Relaxed structures from a DFT study of Ir(PF3)4 adsorbed on Al/Ir-terminated IrAl(110)

They can include metastable forms and reference structures, such as a clean host or a free molecule. Learned potentials proposed many of the starting structures, and made any amorphous part.

A slab (Al56F12Ir57P4), relaxed in rev-vdW-DF2 with the first 56 atoms held:
129
Lattice="14.7277 0 0 -4.9092 12.1497 0 0 0 25" pbc="T T F"
Al 3.682 0 6
Al 11.046 0 6
Ir 1.227 0.868 6
Ir 8.591 0.868 6
Al 6.137 1.736 6
Al 13.5 1.736 6
Ir 3.682 2.603 6
Ir 11.046 2.603 6
Al 1.227 3.471 6
Al 8.591 3.471 6
Ir -1.227 4.339 6
Ir 6.137 4.339 6
Al 3.682 5.207 6
Al 11.046 5.207 6
Ir 1.227 6.075 6
Ir 8.591 6.075 6
Al -1.227 6.943 6
Al 6.137 6.943 6
Ir 3.682 7.811 6
Ir 11.046 7.811 6
Al 1.227 8.678 6
Al 8.591 8.678 6
Ir -1.227 9.546 6
Ir 6.137 9.546 6
Al -3.682 10.414 6
Al 3.682 10.414 6
Ir 1.227 11.282 6
Ir 8.591 11.282 6
Al 0 0 8.126
Al 7.364 0 8.126
Ir 4.909 0.868 8.126
Ir 12.273 0.868 8.126
Al 2.455 1.736 8.126
Al 9.819 1.736 8.126
Ir 0 2.603 8.126
Ir 7.364 2.603 8.126
Al 4.909 3.471 8.126
Al 12.273 3.471 8.126
Ir 2.455 4.339 8.126
Ir 9.819 4.339 8.126
Al 0 5.207 8.126
Al 7.364 5.207 8.126
Ir -2.455 6.075 8.126
Ir 4.909 6.075 8.126
Al 2.455 6.943 8.126
Al 9.819 6.943 8.126
Ir 0 7.811 8.126
Ir 7.364 7.811 8.126
Al -2.455 8.678 8.126
Al 4.909 8.678 8.126
Ir 2.455 9.546 8.126
Ir 9.819 9.546 8.126
Al 0 10.414 8.126
Al 7.364 10.414 8.126
Ir -2.455 11.282 8.126
Ir 4.909 11.282 8.126
Al 3.686 0.006 10.25
Ir 8.593 0.867 10.191
Ir 3.677 2.603 10.192
Ir 11.081 2.564 10.237
Ir 6.139 4.331 10.191
Al 3.703 5.215 10.242
Ir 1.229 6.08 10.191
Ir 8.594 6.072 10.188
Ir 3.685 7.809 10.191
Ir 11.057 7.796 10.188
Al 8.59 8.668 10.25
Ir -1.226 9.543 10.18
Ir 6.133 9.538 10.186
Al 3.668 10.406 10.238
Ir 1.226 11.29 10.191
Ir 1.186 0.909 10.267
Al 6.134 1.736 10.256
Al 13.5 1.725 10.33
Al 1.237 3.479 10.278
Al 8.588 3.467 10.252
Ir -1.2 4.292 10.251
Al 11.053 5.202 10.273
Al -1.232 6.942 10.273
Al 6.14 6.933 10.255
Al 1.238 8.695 10.252
Al -3.692 10.427 10.255
Ir 8.57 11.322 10.253
Al 6.121 12.13 10.264
Ir 2.524 4.377 12.234
Ir 0.025 7.886 12.248
Ir 9.83 9.498 12.227
Ir 4.851 11.229 12.242
Ir -2.417 11.275 12.231
Ir 4.921 0.874 12.27
Ir 7.345 2.596 12.265
Ir 9.777 4.338 12.251
Ir 4.927 6.075 12.267
Ir 12.259 6.096 12.29
Ir 7.35 7.775 12.265
Ir 2.472 9.564 12.265
Al 2.513 1.725 12.436
Al 9.744 1.738 12.425
Al 0.089 5.346 12.393
Al 7.344 10.319 12.395
Al 7.341 0.002 12.538
Ir 12.181 0.808 12.466
Ir 0.051 2.644 12.49
Al 4.937 3.474 12.53
Al 12.192 3.462 12.503
Al 7.348 5.193 12.537
Al 9.812 6.93 12.496
Al 2.502 6.993 12.494
Al 4.905 8.648 12.548
Al -2.446 8.674 12.47
Al 0.029 10.45 12.532
Al -4.874 12.126 12.767
Ir -1.156 4.552 14.429
F 9.848 11.755 14.434
P 11.827 0.385 14.592
P 0.385 2.97 14.711
F 1.847 3.475 15.141
F 10.352 0.528 15.159
F 7.174 11.079 15.159
F 10.574 3.332 15.509
F 1.31 6.493 15.55
P -0.234 6.168 15.618
F -0.785 7.643 15.553
F 12.534 1.184 15.741
F 0.303 1.873 15.837
P 11.82 4.271 15.775
F 11.007 5.58 16.121
F -0.324 5.992 17.182
F 12.115 3.807 17.25

A slab (Al56F12Ir57P4), relaxed in rev-vdW-DF2 with the first 56 atoms held:
129
Lattice="14.7277 0 0 -4.9092 12.1497 0 0 0 25" pbc="T T F"
Al 3.682 0 6
Al 11.046 0 6
Ir 1.227 0.868 6
Ir 8.591 0.868 6
Al 6.137 1.736 6
Al 13.5 1.736 6
Ir 3.682 2.603 6
Ir 11.046 2.603 6
Al 1.227 3.471 6
Al 8.591 3.471 6
Ir -1.227 4.339 6
Ir 6.137 4.339 6
Al 3.682 5.207 6
Al 11.046 5.207 6
Ir 1.227 6.075 6
Ir 8.591 6.075 6
Al -1.227 6.943 6
Al 6.137 6.943 6
Ir 3.682 7.811 6
Ir 11.046 7.811 6
Al 1.227 8.678 6
Al 8.591 8.678 6
Ir -1.227 9.546 6
Ir 6.137 9.546 6
Al -3.682 10.414 6
Al 3.682 10.414 6
Ir 1.227 11.282 6
Ir 8.591 11.282 6
Al 0 0 8.126
Al 7.364 0 8.126
Ir 4.909 0.868 8.126
Ir 12.273 0.868 8.126
Al 2.455 1.736 8.126
Al 9.819 1.736 8.126
Ir 0 2.603 8.126
Ir 7.364 2.603 8.126
Al 4.909 3.471 8.126
Al 12.273 3.471 8.126
Ir 2.455 4.339 8.126
Ir 9.819 4.339 8.126
Al 0 5.207 8.126
Al 7.364 5.207 8.126
Ir -2.455 6.075 8.126
Ir 4.909 6.075 8.126
Al 2.455 6.943 8.126
Al 9.819 6.943 8.126
Ir 0 7.811 8.126
Ir 7.364 7.811 8.126
Al -2.455 8.678 8.126
Al 4.909 8.678 8.126
Ir 2.455 9.546 8.126
Ir 9.819 9.546 8.126
Al 0 10.414 8.126
Al 7.364 10.414 8.126
Ir -2.455 11.282 8.126
Ir 4.909 11.282 8.126
Ir 1.207 0.892 10.222
Ir 8.592 0.865 10.191
Ir 3.676 2.601 10.19
Ir 11.087 2.558 10.247
Ir -1.228 4.334 10.213
Ir 6.139 4.331 10.193
Ir 1.23 6.077 10.195
Ir 8.596 6.071 10.192
Ir 3.687 7.808 10.19
Ir 11.059 7.793 10.203
Ir -1.23 9.55 10.191
Ir 6.138 9.538 10.19
Al 3.672 10.405 10.243
Ir 1.226 11.287 10.192
Ir 8.561 11.321 10.233
Al 3.678 0.002 10.264
Al 6.131 1.735 10.258
Al 13.509 1.743 10.316
Al 1.225 3.475 10.277
Al 8.589 3.466 10.255
Al 3.697 5.209 10.254
Al 11.052 5.202 10.281
Al -1.229 6.944 10.277
Al 6.141 6.933 10.259
Al 1.239 8.693 10.253
Al 8.6 8.672 10.262
Al -3.686 10.415 10.261
Al 6.122 12.132 10.274
Ir 2.51 4.348 12.25
Ir 0.032 7.868 12.245
Ir 4.911 0.871 12.267
Ir 0.023 2.623 12.34
Ir 7.345 2.591 12.267
Ir 9.79 4.325 12.254
Ir -2.452 6.09 12.305
Ir 4.928 6.072 12.269
Ir 7.364 7.777 12.267
Ir 9.828 9.544 12.261
Ir 2.474 9.56 12.267
Ir 4.863 11.231 12.251
Ir -2.445 11.279 12.269
Al 9.752 1.728 12.422
Al 0.097 5.287 12.421
Al 7.358 10.318 12.421
Ir 12.22 0.789 12.501
Al 2.48 1.735 12.485
Al 12.24 3.446 12.51
Al 4.929 3.471 12.527
Al 7.356 5.187 12.527
Al 9.823 6.939 12.489
Al 2.5 6.976 12.485
Al 4.908 8.648 12.539
Al -2.451 8.681 12.486
Al 0.019 10.441 12.522
Al -4.88 12.143 12.474
Al 2.431 12.146 12.528
Ir -1.146 4.511 14.467
P 11.909 0.427 14.628
F 10.441 0.338 15.211
F 7.53 11.217 15.255
F 0.379 1.564 15.411
F 10.478 3.378 15.405
F -1.059 7.73 15.402
P 0.236 3.136 15.53
F 1.777 3.486 15.519
P -0.388 6.309 15.544
F 1.127 6.758 15.511
P 11.684 4.379 15.643
F 12.476 1.364 15.768
F 10.824 5.697 15.775
F 0.047 3.154 17.1
F -0.511 6.205 17.116
F 11.863 4.092 17.182

A slab (Al56F12Ir57P4), relaxed in rev-vdW-DF2 with the first 56 atoms held:
129
Lattice="14.7277 0 0 -4.9092 12.1497 0 0 0 25" pbc="T T F"
Al 3.682 0 6
Al 11.046 0 6
Ir 1.227 0.868 6
Ir 8.591 0.868 6
Al 6.137 1.736 6
Al 13.5 1.736 6
Ir 3.682 2.603 6
Ir 11.046 2.603 6
Al 1.227 3.471 6
Al 8.591 3.471 6
Ir -1.227 4.339 6
Ir 6.137 4.339 6
Al 3.682 5.207 6
Al 11.046 5.207 6
Ir 1.227 6.075 6
Ir 8.591 6.075 6
Al -1.227 6.943 6
Al 6.137 6.943 6
Ir 3.682 7.811 6
Ir 11.046 7.811 6
Al 1.227 8.678 6
Al 8.591 8.678 6
Ir -1.227 9.546 6
Ir 6.137 9.546 6
Al -3.682 10.414 6
Al 3.682 10.414 6
Ir 1.227 11.282 6
Ir 8.591 11.282 6
Al 0 0 8.126
Al 7.364 0 8.126
Ir 4.909 0.868 8.126
Ir 12.273 0.868 8.126
Al 2.455 1.736 8.126
Al 9.819 1.736 8.126
Ir 0 2.603 8.126
Ir 7.364 2.603 8.126
Al 4.909 3.471 8.126
Al 12.273 3.471 8.126
Ir 2.455 4.339 8.126
Ir 9.819 4.339 8.126
Al 0 5.207 8.126
Al 7.364 5.207 8.126
Ir -2.455 6.075 8.126
Ir 4.909 6.075 8.126
Al 2.455 6.943 8.126
Al 9.819 6.943 8.126
Ir 0 7.811 8.126
Ir 7.364 7.811 8.126
Al -2.455 8.678 8.126
Al 4.909 8.678 8.126
Ir 2.455 9.546 8.126
Ir 9.819 9.546 8.126
Al 0 10.414 8.126
Al 7.364 10.414 8.126
Ir -2.455 11.282 8.126
Ir 4.909 11.282 8.126
Ir 1.194 0.896 10.233
Ir 8.594 0.872 10.188
Ir 3.68 2.599 10.188
Ir 11.08 2.576 10.234
Ir -1.208 4.309 10.239
Ir 6.142 4.332 10.19
Al 3.699 5.216 10.238
Ir 1.224 6.077 10.195
Ir 8.594 6.072 10.19
Ir 3.682 7.81 10.188
Ir 11.046 7.811 10.192
Ir -1.23 9.549 10.19
Ir 6.14 9.544 10.195
Al 3.665 10.405 10.238
Ir 1.222 11.289 10.19
Ir 8.571 11.312 10.239
Al 6.137 1.736 10.256
Al 13.5 1.736 10.312
Al 1.228 3.476 10.265
Al 8.598 3.475 10.265
Al 11.049 5.202 10.26
Al -1.23 6.944 10.27
Al 6.138 6.936 10.252
Al 1.226 8.685 10.252
Al 8.594 8.677 10.27
Al -3.686 10.419 10.259
Al -1.233 12.146 10.265
Al 6.136 12.146 10.265
Ir 2.5 4.373 12.216
Ir 4.864 11.247 12.216
Ir 4.917 0.873 12.266
Ir 7.357 2.598 12.266
Ir 9.827 4.345 12.269
Ir 4.92 6.069 12.259
Ir 12.262 6.059 12.265
Ir 0.018 7.844 12.261
Ir 7.346 7.777 12.261
Ir 2.444 9.552 12.26
Ir 9.83 9.561 12.265
Ir -2.462 11.274 12.269
Al 2.505 1.708 12.435
Al 9.77 1.763 12.433
Ir 12.196 0.799 12.471
Ir 0.081 2.668 12.47
Al 4.935 3.478 12.497
Al 7.37 5.19 12.519
Al -0.001 5.3 12.499
Al 2.478 6.973 12.497
Al 9.811 6.955 12.495
Al 4.886 8.648 12.498
Al -2.447 8.666 12.496
Al 7.365 10.32 12.502
Al -0.006 10.431 12.519
Al 2.43 12.143 12.497
Al 0.023 -0.001 12.581
Al 12.252 3.471 12.589
F 0.298 4.986 14.605
F 7.06 10.644 14.61
P 11.803 0.149 14.808
Ir 13.492 1.748 14.803
P 0.463 3.332 14.81
F 10.22 0.363 14.921
F 2.047 3.118 14.923
F 1.592 0.48 16.003
F 10.66 3.023 15.98
F 12.407 4.665 16.047
P 0.019 0.397 16.08
P 12.232 3.1 16.069
F 9.67 10.981 16.055
F 0.434 3.643 16.412
F 6.924 11.992 16.412
F -0.125 0.598 17.631
F 12.363 2.897 17.621
